Relaxed structures: amorphous Si0.7Tb0.3O1.13N0.48 on GaN

The learned potential PET-MAD made the insulator by melting and quenching. DFT then relaxed each cell, the stacks only partly.

A periodic stack with two interfaces, and hydrogen caps where the channel is cut (Ga120H18N144O58Si32Tb14), relaxed in r2SCAN:
386
Lattice="9.5674 5.5237 0 -9.5674 5.5237 0 0 0 46.4383" pbc="T T T"
Ga 3.159 5.588 0.03
Ga -0.018 0.036 0.069
Ga -1.533 2.755 0.097
Ga 1.609 2.809 0.132
Ga -6.371 5.572 0.089
Ga -1.583 8.299 0.244
N -4.769 4.592 0.559
N 4.755 4.617 0.608
N 7.924 4.621 0.623
N 6.414 7.343 0.631
N -3.205 7.376 0.557
N 0.047 7.402 0.564
N 3.241 7.439 0.598
N 0.054 1.845 0.741
N 3.24 1.888 0.661
N -7.977 4.637 0.694
N -1.563 4.611 0.73
N 1.592 4.654 0.739
Ga -4.78 4.584 2.545
Ga 0.006 1.846 2.643
Ga 3.199 1.851 2.606
Ga -7.974 4.606 2.613
Ga -1.587 4.601 2.625
Ga 1.595 4.613 2.631
Ga 4.778 4.605 2.564
Ga 7.959 4.626 2.607
Ga -3.211 7.357 2.588
Ga 0.025 7.359 2.593
Ga 3.205 7.381 2.553
Ga 6.373 7.362 2.565
N 0 0 3.237
N -4.784 2.762 3.237
N -1.595 2.762 3.237
N 1.595 2.762 3.237
N 4.784 2.762 3.237
N -6.378 5.524 3.237
N -3.189 5.524 3.237
N 0 5.524 3.237
N 3.189 5.524 3.237
N 6.378 5.524 3.237
N -1.595 8.286 3.237
N 1.595 8.286 3.237
Ga 0 0 5.194
Ga -4.784 2.762 5.194
Ga -1.595 2.762 5.194
Ga 1.595 2.762 5.194
Ga 4.784 2.762 5.194
Ga -6.378 5.524 5.194
Ga -3.189 5.524 5.194
Ga 0 5.524 5.194
Ga 3.189 5.524 5.194
Ga 6.378 5.524 5.194
Ga -1.595 8.286 5.194
Ga 1.595 8.286 5.194
N -3.189 1.841 5.834
N 0 1.841 5.834
N 3.189 1.841 5.834
N -7.973 4.603 5.834
N -4.784 4.603 5.834
N -1.595 4.603 5.834
N 1.595 4.603 5.834
N 4.784 4.603 5.834
N 7.973 4.603 5.834
N -3.189 7.365 5.834
N 0 7.365 5.834
N 3.189 7.365 5.834
Ga -3.189 1.841 7.791
Ga 0 1.841 7.791
Ga 3.189 1.841 7.791
Ga -7.973 4.603 7.791
Ga -4.784 4.603 7.791
Ga -1.595 4.603 7.791
Ga 1.595 4.603 7.791
Ga 4.784 4.603 7.791
Ga 7.973 4.603 7.791
Ga -3.189 7.365 7.791
Ga 0 7.365 7.791
Ga 3.189 7.365 7.791
N 0 0 8.432
N -4.784 2.762 8.432
N -1.595 2.762 8.432
N 1.595 2.762 8.432
N 4.784 2.762 8.432
N -6.378 5.524 8.432
N -3.189 5.524 8.432
N 0 5.524 8.432
N 3.189 5.524 8.432
N 6.378 5.524 8.432
N -1.595 8.286 8.432
N 1.595 8.286 8.432
Ga 0 0 10.389
Ga -4.784 2.762 10.389
Ga -1.595 2.762 10.389
Ga 1.595 2.762 10.389
Ga 4.784 2.762 10.389
Ga -6.378 5.524 10.389
Ga -3.189 5.524 10.389
Ga 0 5.524 10.389
Ga 3.189 5.524 10.389
Ga 6.378 5.524 10.389
Ga -1.595 8.286 10.389
Ga 1.595 8.286 10.389
N -3.189 1.841 11.029
N 0 1.841 11.029
N 3.189 1.841 11.029
N -7.973 4.603 11.029
N -4.784 4.603 11.029
N -1.595 4.603 11.029
N 1.595 4.603 11.029
N 4.784 4.603 11.029
N 7.973 4.603 11.029
N -3.189 7.365 11.029
N 0 7.365 11.029
N 3.189 7.365 11.029
H -3.189 1.841 12.049
H 0 1.841 12.049
H 3.189 1.841 12.049
H -7.973 4.603 12.049
H -1.595 4.603 12.049
H 4.784 4.603 12.049
H -3.189 7.365 12.049
H 0 7.365 12.049
H 3.189 7.365 12.049
H -3.189 1.841 16.009
H 0 1.841 16.009
H 3.189 1.841 16.009
H -7.973 4.603 16.009
H -1.595 4.603 16.009
H 4.784 4.603 16.009
H -3.189 7.365 16.009
H 0 7.365 16.009
H 3.189 7.365 16.009
N -3.189 1.841 17.029
N 0 1.841 17.029
N 3.189 1.841 17.029
N -7.973 4.603 17.029
N -4.784 4.603 17.029
N -1.595 4.603 17.029
N 1.595 4.603 17.029
N 4.784 4.603 17.029
N 7.973 4.603 17.029
N -3.189 7.365 17.029
N 0 7.365 17.029
N 3.189 7.365 17.029
Ga 0 0 17.669
Ga -4.784 2.762 17.669
Ga -1.595 2.762 17.669
Ga 1.595 2.762 17.669
Ga 4.784 2.762 17.669
Ga -6.378 5.524 17.669
Ga -3.189 5.524 17.669
Ga 0 5.524 17.669
Ga 3.189 5.524 17.669
Ga 6.378 5.524 17.669
Ga -1.595 8.286 17.669
Ga 1.595 8.286 17.669
N 0 0 19.626
N -4.784 2.762 19.626
N -1.595 2.762 19.626
N 1.595 2.762 19.626
N 4.784 2.762 19.626
N -6.378 5.524 19.626
N -3.189 5.524 19.626
N 0 5.524 19.626
N 3.189 5.524 19.626
N 6.378 5.524 19.626
N -1.595 8.286 19.626
N 1.595 8.286 19.626
Ga -3.189 1.841 20.266
Ga 0 1.841 20.266
Ga 3.189 1.841 20.266
Ga -7.973 4.603 20.266
Ga -4.784 4.603 20.266
Ga -1.595 4.603 20.266
Ga 1.595 4.603 20.266
Ga 4.784 4.603 20.266
Ga 7.973 4.603 20.266
Ga -3.189 7.365 20.266
Ga 0 7.365 20.266
Ga 3.189 7.365 20.266
N -3.189 1.841 22.223
N 0 1.841 22.223
N 3.189 1.841 22.223
N -7.973 4.603 22.223
N -4.784 4.603 22.223
N -1.595 4.603 22.223
N 1.595 4.603 22.223
N 4.784 4.603 22.223
N 7.973 4.603 22.223
N -3.189 7.365 22.223
N 0 7.365 22.223
N 3.189 7.365 22.223
Ga 0 0 22.863
Ga -4.784 2.762 22.863
Ga -1.595 2.762 22.863
Ga 1.595 2.762 22.863
Ga 4.784 2.762 22.863
Ga -6.378 5.524 22.863
Ga -3.189 5.524 22.863
Ga 0 5.524 22.863
Ga 3.189 5.524 22.863
Ga 6.378 5.524 22.863
Ga -1.595 8.286 22.863
Ga 1.595 8.286 22.863
N 0 0 24.82
N -4.784 2.762 24.82
N -1.595 2.762 24.82
N 1.595 2.762 24.82
N 4.784 2.762 24.82
N -6.378 5.524 24.82
N -3.189 5.524 24.82
N 0 5.524 24.82
N 3.189 5.524 24.82
N 6.378 5.524 24.82
N -1.595 8.286 24.82
N 1.595 8.286 24.82
Ga -4.77 4.587 25.429
Ga 1.587 4.593 25.44
Ga 4.782 4.601 25.432
Ga 3.186 1.839 25.456
Ga -3.187 1.855 25.464
Ga -0.009 1.852 25.521
Ga -1.603 4.582 25.513
Ga 7.992 4.614 25.479
Ga -3.196 7.352 25.477
Ga -0.013 7.363 25.463
Ga 3.198 7.374 25.453
Ga 1.578 10.125 25.465
N -4.745 4.519 27.317
N 1.585 4.578 27.355
N 4.769 4.579 27.401
N 8.004 4.636 27.446
N -6.363 7.31 27.415
N 6.355 7.345 27.388
N -0.08 7.36 27.414
N 3.187 7.354 27.397
N 1.561 10.1 27.408
N -0.013 1.88 27.464
N -1.622 4.541 27.487
N -3.233 7.333 27.459
Ga -6.338 5.425 27.898
Ga 3.157 5.513 27.922
Ga 6.379 5.533 27.934
Ga 4.745 2.744 28.015
Ga -0.031 5.48 27.999
Ga -1.657 8.311 28.04
Ga 1.564 8.261 27.999
Ga 1.615 2.742 28.121
Ga -3.223 5.455 28.104
Ga 4.78 8.242 28.116
Ga 0.045 0.064 28.193
Ga -1.66 2.683 28.263
O -6.083 4.875 29.624
O 0.223 5.498 29.823
O 1.532 7.826 29.78
O -2.163 8.63 29.828
O 0.411 0.35 29.947
O -3.502 5.267 29.901
O 2.895 5.434 29.864
O 6.125 5.543 29.869
N 1.965 2.792 29.956
N -1.863 2.247 30.117
N -4.603 2.669 30.053
O 4.681 3.388 30.075
Si 1.505 6.336 30.341
Si -4.727 4.358 30.467
Si 3.07 3.837 30.647
Si 6.225 3.975 30.561
Si 6.22 7.167 30.64
Tb 0.077 2.413 31.178
Tb -7.441 5.496 31.251
O -5.23 4.728 31.962
O 1.438 6.379 31.954
Tb -0.813 8.343 32.036
N 6.674 3.968 32.137
O 5.911 6.616 32.212
N 1.054 9.474 32.182
N 2.883 4.135 32.264
O 0.009 4.25 32.695
O -1.519 6.442 32.659
O 1.3 1.445 32.788
Si 1.544 4.945 32.819
Si 6.469 5.285 33.155
O -2.731 4.112 33.252
Si -1.422 5.003 33.288
Si 1.467 9.21 33.747
O 7.832 5.697 33.885
O 2.998 8.663 34.044
Tb -4.712 4.503 34.102
Tb 3.79 6.56 34.177
O -5.981 6.753 34.15
Si 1.957 1.186 34.257
O 5.302 4.884 34.271
O 1.812 5.5 34.311
O 0.317 8.179 34.285
O -8.137 5.137 34.648
O -1.02 5.17 34.898
O 5.326 7.869 35.1
Tb -4.7 8.227 35.22
N 1.185 2.012 35.498
Tb -0.582 0.56 35.602
Tb 0.643 6.649 35.787
O -4.339 5.972 35.995
N -1.718 2.593 36.107
Si -1.134 4.164 36.229
N -2.41 7.684 36.336
Si -3.29 2.106 36.371
O 2.978 6.697 36.352
Si 1.559 3.039 36.778
O 3.265 3.164 36.791
N 0.485 4.398 36.859
O 6.495 6.031 36.932
Si -3.073 6.241 36.973
N 0.214 8.8 37.133
N -2.079 4.969 37.404
Si -1.36 8.341 37.48
Si 3.594 7.394 37.648
O 5.191 7.998 37.635
O -0.821 0.662 37.978
O 2.839 8.795 37.974
O -2.226 9.506 38.246
Si 7.259 5.563 38.298
Si 1.311 9.21 38.337
N 1.271 2.459 38.438
O -8.02 5.298 38.634
O -3.777 6.818 38.611
O -1.197 7.203 38.736
Si 0.533 1.03 38.879
Tb 3.639 2.246 38.923
Tb -0.442 4.437 38.989
O 3.623 6.556 39.041
O 4.752 4.072 39.562
Si -2.509 7.026 39.672
O 0.958 8.545 39.797
N 6.73 5.826 39.97
Tb 5.182 7.812 40.012
O 0.983 5.768 40.101
N -2.111 2.948 40.252
N -0.122 0.893 40.43
O -2.276 5.601 40.405
Si 6.013 4.238 40.533
N -2.557 8.374 40.734
Si 0.97 7.255 40.785
Si -1.725 1.409 40.915
O 3.099 2.571 40.932
Tb 3.092 5.123 40.953
Si -2.647 4.243 41.265
O -4.265 4.062 41.433
O 2.368 7.279 41.602
Si -9.038 5.622 41.78
O -0.299 7.388 41.822
O 4.858 6.836 42.045
Si -1.388 8.558 42.024
O -0.625 9.983 41.986
O 5.358 4.292 42.081
N -7.59 5.082 42.431
O -1.665 4.371 42.513
N -2.091 1.29 42.612
O 1.974 4.312 42.62
O 0.477 1.61 42.684
Tb 3.541 8.656 42.888
Tb 2.765 2.105 42.989
Si 5.86 6.81 43.423
O -2.273 8.566 43.407
Si 5.89 3.902 43.626
Si -0.768 1.465 43.773
Si -1.441 4.427 44.115
Si 1.581 4.705 44.137
Si -8.027 4.987 44.115
O 4.814 2.904 44.38
N 6.057 5.381 44.425
N 5.097 8.024 44.354
N 0.016 5.242 44.537
N 0.015 0.125 44.626
O 1.814 8.937 44.575
N -1.254 2.793 44.687
O -2.724 5.241 44.684
O 2.693 5.739 44.705
O -6.717 5.825 44.709
O 1.856 3.173 44.781
Ga -4.677 2.734 46.2
Ga 4.758 2.812 46.331
Ga 6.316 5.546 46.315
Ga -3.138 5.479 46.43
Ga 0.008 5.51 46.427
Ga 1.671 8.362 46.394

A periodic stack with two interfaces, and hydrogen caps where the channel is cut (Ga120H18N144O58Si32Tb14), relaxed in r2SCAN:
386
Lattice="9.5674 5.5237 0 -9.5674 5.5237 0 0 0 46.1264" pbc="T T T"
Ga -4.713 2.781 0.038
Ga 3.286 5.652 0.041
Ga 1.598 8.262 0.004
Ga 1.646 2.727 0.144
Ga -6.342 5.464 0.086
Ga -1.588 2.722 0.166
Ga -3.185 5.53 0.258
N -1.563 10.058 0.502
N -1.564 4.6 0.608
N 1.674 4.609 0.593
N 0.009 7.266 0.599
N -6.305 7.362 0.613
N -3.176 7.388 0.562
N 0.029 1.815 0.675
N -4.743 4.607 0.742
N 4.805 4.651 0.683
N 6.413 7.344 0.718
N 3.234 7.452 0.7
N 1.595 10.089 0.696
Ga -0.005 7.353 2.546
Ga -1.591 10.113 2.512
Ga 0.007 1.825 2.621
Ga -1.577 4.606 2.614
Ga 1.608 4.615 2.575
Ga 4.787 4.61 2.586
Ga -6.352 7.369 2.573
Ga -3.19 7.397 2.56
Ga 3.191 7.38 2.612
Ga 6.372 7.351 2.625
Ga 1.588 10.116 2.605
Ga -4.79 4.597 2.659
N 0 0 3.237
N -4.784 2.762 3.237
N -1.595 2.762 3.237
N 1.595 2.762 3.237
N 4.784 2.762 3.237
N -6.378 5.524 3.237
N -3.189 5.524 3.237
N 0 5.524 3.237
N 3.189 5.524 3.237
N 6.378 5.524 3.237
N -1.595 8.286 3.237
N 1.595 8.286 3.237
Ga 0 0 5.194
Ga -4.784 2.762 5.194
Ga -1.595 2.762 5.194
Ga 1.595 2.762 5.194
Ga 4.784 2.762 5.194
Ga -6.378 5.524 5.194
Ga -3.189 5.524 5.194
Ga 0 5.524 5.194
Ga 3.189 5.524 5.194
Ga 6.378 5.524 5.194
Ga -1.595 8.286 5.194
Ga 1.595 8.286 5.194
N -3.189 1.841 5.835
N 0 1.841 5.835
N 3.189 1.841 5.835
N -7.973 4.603 5.835
N -4.784 4.603 5.835
N -1.595 4.603 5.835
N 1.595 4.603 5.835
N 4.784 4.603 5.835
N 7.973 4.603 5.835
N -3.189 7.365 5.835
N 0 7.365 5.835
N 3.189 7.365 5.835
Ga -3.189 1.841 7.792
Ga 0 1.841 7.792
Ga 3.189 1.841 7.792
Ga -7.973 4.603 7.792
Ga -4.784 4.603 7.792
Ga -1.595 4.603 7.792
Ga 1.595 4.603 7.792
Ga 4.784 4.603 7.792
Ga 7.973 4.603 7.792
Ga -3.189 7.365 7.792
Ga 0 7.365 7.792
Ga 3.189 7.365 7.792
N 0 0 8.432
N -4.784 2.762 8.432
N -1.595 2.762 8.432
N 1.595 2.762 8.432
N 4.784 2.762 8.432
N -6.378 5.524 8.432
N -3.189 5.524 8.432
N 0 5.524 8.432
N 3.189 5.524 8.432
N 6.378 5.524 8.432
N -1.595 8.286 8.432
N 1.595 8.286 8.432
Ga 0 0 10.389
Ga -4.784 2.762 10.389
Ga -1.595 2.762 10.389
Ga 1.595 2.762 10.389
Ga 4.784 2.762 10.389
Ga -6.378 5.524 10.389
Ga -3.189 5.524 10.389
Ga 0 5.524 10.389
Ga 3.189 5.524 10.389
Ga 6.378 5.524 10.389
Ga -1.595 8.286 10.389
Ga 1.595 8.286 10.389
N -3.189 1.841 11.029
N 0 1.841 11.029
N 3.189 1.841 11.029
N -7.973 4.603 11.029
N -4.784 4.603 11.029
N -1.595 4.603 11.029
N 1.595 4.603 11.029
N 4.784 4.603 11.029
N 7.973 4.603 11.029
N -3.189 7.365 11.029
N 0 7.365 11.029
N 3.189 7.365 11.029
H -3.189 1.841 12.049
H 0 1.841 12.049
H 3.189 1.841 12.049
H -7.973 4.603 12.049
H -1.595 4.603 12.049
H 4.784 4.603 12.049
H -3.189 7.365 12.049
H 0 7.365 12.049
H 3.189 7.365 12.049
H -3.189 1.841 16.009
H 0 1.841 16.009
H 3.189 1.841 16.009
H -7.973 4.603 16.009
H -1.595 4.603 16.009
H 4.784 4.603 16.009
H -3.189 7.365 16.009
H 0 7.365 16.009
H 3.189 7.365 16.009
N -3.189 1.841 17.029
N 0 1.841 17.029
N 3.189 1.841 17.029
N -7.973 4.603 17.029
N -4.784 4.603 17.029
N -1.595 4.603 17.029
N 1.595 4.603 17.029
N 4.784 4.603 17.029
N 7.973 4.603 17.029
N -3.189 7.365 17.029
N 0 7.365 17.029
N 3.189 7.365 17.029
Ga 0 0 17.669
Ga -4.784 2.762 17.669
Ga -1.595 2.762 17.669
Ga 1.595 2.762 17.669
Ga 4.784 2.762 17.669
Ga -6.378 5.524 17.669
Ga -3.189 5.524 17.669
Ga 0 5.524 17.669
Ga 3.189 5.524 17.669
Ga 6.378 5.524 17.669
Ga -1.595 8.286 17.669
Ga 1.595 8.286 17.669
N 0 0 19.626
N -4.784 2.762 19.626
N -1.595 2.762 19.626
N 1.595 2.762 19.626
N 4.784 2.762 19.626
N -6.378 5.524 19.626
N -3.189 5.524 19.626
N 0 5.524 19.626
N 3.189 5.524 19.626
N 6.378 5.524 19.626
N -1.595 8.286 19.626
N 1.595 8.286 19.626
Ga -3.189 1.841 20.266
Ga 0 1.841 20.266
Ga 3.189 1.841 20.266
Ga -7.973 4.603 20.266
Ga -4.784 4.603 20.266
Ga -1.595 4.603 20.266
Ga 1.595 4.603 20.266
Ga 4.784 4.603 20.266
Ga 7.973 4.603 20.266
Ga -3.189 7.365 20.266
Ga 0 7.365 20.266
Ga 3.189 7.365 20.266
N -3.189 1.841 22.223
N 0 1.841 22.223
N 3.189 1.841 22.223
N -7.973 4.603 22.223
N -4.784 4.603 22.223
N -1.595 4.603 22.223
N 1.595 4.603 22.223
N 4.784 4.603 22.223
N 7.973 4.603 22.223
N -3.189 7.365 22.223
N 0 7.365 22.223
N 3.189 7.365 22.223
Ga 0 0 22.863
Ga -4.784 2.762 22.863
Ga -1.595 2.762 22.863
Ga 1.595 2.762 22.863
Ga 4.784 2.762 22.863
Ga -6.378 5.524 22.863
Ga -3.189 5.524 22.863
Ga 0 5.524 22.863
Ga 3.189 5.524 22.863
Ga 6.378 5.524 22.863
Ga -1.595 8.286 22.863
Ga 1.595 8.286 22.863
N 0 0 24.82
N -4.784 2.762 24.82
N -1.595 2.762 24.82
N 1.595 2.762 24.82
N 4.784 2.762 24.82
N -6.378 5.524 24.82
N -3.189 5.524 24.82
N 0 5.524 24.82
N 3.189 5.524 24.82
N 6.378 5.524 24.82
N -1.595 8.286 24.82
N 1.595 8.286 24.82
Ga -0.01 1.845 25.395
Ga -4.798 4.608 25.439
Ga 1.595 4.577 25.443
Ga 3.174 7.354 25.443
Ga 6.372 7.356 25.428
Ga -7.971 4.619 25.482
Ga -1.569 4.615 25.464
Ga 4.755 4.617 25.507
Ga 7.969 4.618 25.477
Ga -6.381 7.359 25.524
Ga -3.186 7.394 25.483
Ga -0.008 7.371 25.488
N -0.127 1.87 27.284
N 1.547 4.438 27.348
N 6.323 7.367 27.339
N -4.78 4.639 27.385
N -7.999 4.69 27.436
N 7.931 4.68 27.431
N -0.044 7.401 27.447
N 3.109 7.372 27.357
N -1.533 4.697 27.477
N 4.65 4.664 27.474
N -6.399 7.351 27.513
N -3.192 7.437 27.504
Ga -3.188 5.561 27.829
Ga 4.748 8.286 27.907
Ga -0.022 0.098 27.985
Ga -1.674 2.796 27.956
Ga 1.547 8.343 28.017
Ga 1.475 2.618 28.069
Ga 4.723 2.826 28.134
Ga 0.172 5.572 28.106
Ga 2.939 5.566 28.114
Ga 6.292 5.565 28.056
Ga -1.577 8.395 28.178
Ga -6.374 5.541 28.276
O 1.524 5.858 29.483
O 0.798 1.649 29.616
O -2.198 2.916 29.67
O 4.441 8.25 29.689
O 1.726 8.597 29.815
O 4.982 2.955 29.939
O 6.086 5.51 29.88
O -1.194 8.985 29.86
N -6.149 5.235 30.091
Si 3.193 9.13 30.393
Si 5.437 4.272 30.793
Si -1.789 3.643 31.037
Si 0.816 2.289 31.148
O -2.272 5.187 31.117
O -0.158 3.637 31.184
O 2.308 2.802 31.391
O 4.196 5.052 31.487
Tb 1.319 7.008 31.467
Tb 5.19 7.123 31.508
Si -1.354 8.879 31.49
O 3.185 8.259 31.753
N 6.625 3.867 31.954
Tb -5.714 6.497 31.968
N -0.907 7.321 32.008
O -2.583 2.81 32.152
O 0.16 1.339 32.287
O -0.356 9.923 32.262
Si -2.138 6.228 32.421
N -3.634 6.904 32.771
O -5.522 4.732 33.139
Tb 2.772 4.057 33.302
Si 9.167 5.666 33.303
O 2.36 6.323 33.278
Si -3.504 8.464 33.313
O 2.559 1.761 33.644
O 4.951 7.121 33.658
O -1.716 5.256 33.752
O 4.78 3.713 33.908
O 7.699 6.114 33.872
Tb -2.348 2.761 34.329
Si 3.421 7.04 34.324
O -2.532 8.678 34.626
Si -5.666 4.34 34.665
N -8.983 5.474 34.685
Si -7.573 6.499 34.925
N 2.902 8.505 35.042
O 1.793 4.365 35.203
O -4.18 3.876 35.295
Tb 5.916 5.329 35.28
Si -1.428 5.456 35.389
O -6.222 5.659 35.493
O 3.801 5.938 35.457
O -0.839 6.968 35.715
N -0.807 3.942 35.829
Si -1.862 8.21 36.043
Si 0.848 3.456 36.126
O 6.317 7.276 36.117
N 1.425 1.886 36.188
O -2.826 5.668 36.232
O -1.105 9.571 36.381
Si 0.183 10.603 36.402
Si -3.987 3.044 36.767
Si 2.408 8.583 36.763
N 1.542 9.991 37.12
Tb 2.844 5.316 37.336
O 1.75 7.216 37.295
N -3.044 7.963 37.328
O -0.555 0.611 37.535
O 5.407 4.949 37.471
N 4.047 8.647 37.532
O 3.76 2.951 37.555
O 1.077 4.015 37.669
Si -3.228 6.258 37.696
O -2.952 3.561 37.87
Tb -6.922 6.534 37.934
Si 5.236 3.421 37.968
Tb -0.923 4.104 38.47
N -4.608 5.748 38.542
O -1.95 6.079 38.76
Si -5.292 4.165 38.883
Si -0.389 0.536 39.149
O -6.724 4.596 39.504
O 5.199 3.354 39.649
N 0.998 1.377 39.683
N 3.432 5.576 39.687
O -0.373 10.043 39.706
O 0.588 5.786 39.799
Tb -0.638 7.643 39.791
O -1.639 1.441 39.874
O -4.51 3.411 40.092
Tb 5.398 6.811 40.26
Si 4.08 4.19 40.529
O -1.696 3.981 40.556
Si 1.951 5.473 40.611
Tb -3.361 5.42 40.734
N 2.413 3.611 40.984
Si 1.426 2.14 41.136
Tb 1.464 10.049 41.091
Si -1.57 2.515 41.215
O -2.032 7.092 41.486
N 4.824 4.883 41.892
O -0.003 8.455 41.865
N -2.92 2.041 42.05
N -0.053 2.6 42.067
N 1.986 6.161 42.128
N -7.466 6.444 42.115
O -4.484 5.049 42.451
Si -1.414 8.107 42.647
O 3.191 8.598 42.66
O -2.319 9.451 42.703
Tb 2.874 4.252 43.25
Si 5.809 4.483 43.248
Si 2.382 7.245 43.317
Si -5.332 4.166 43.447
Si -3.155 1.956 43.679
Si -0.064 3.022 43.7
Si -7.673 6.165 43.728
N 4.804 3.422 44.166
N 6.225 5.889 44.233
O -1.431 7.531 44.181
O 1.478 2.365 44.305
O 0.204 4.509 44.286
O -9.09 5.577 44.278
O -1.517 2.511 44.373
N -4.272 3.114 44.366
N -6.355 5.275 44.363
O 3.2 6.153 44.355
O 1.383 7.964 44.36
Ga 4.822 2.863 45.925
Ga -1.531 8.178 45.912
Ga 0.057 5.443 45.977
Ga 6.379 5.526 46.059
Ga 0.051 10.998 46.07
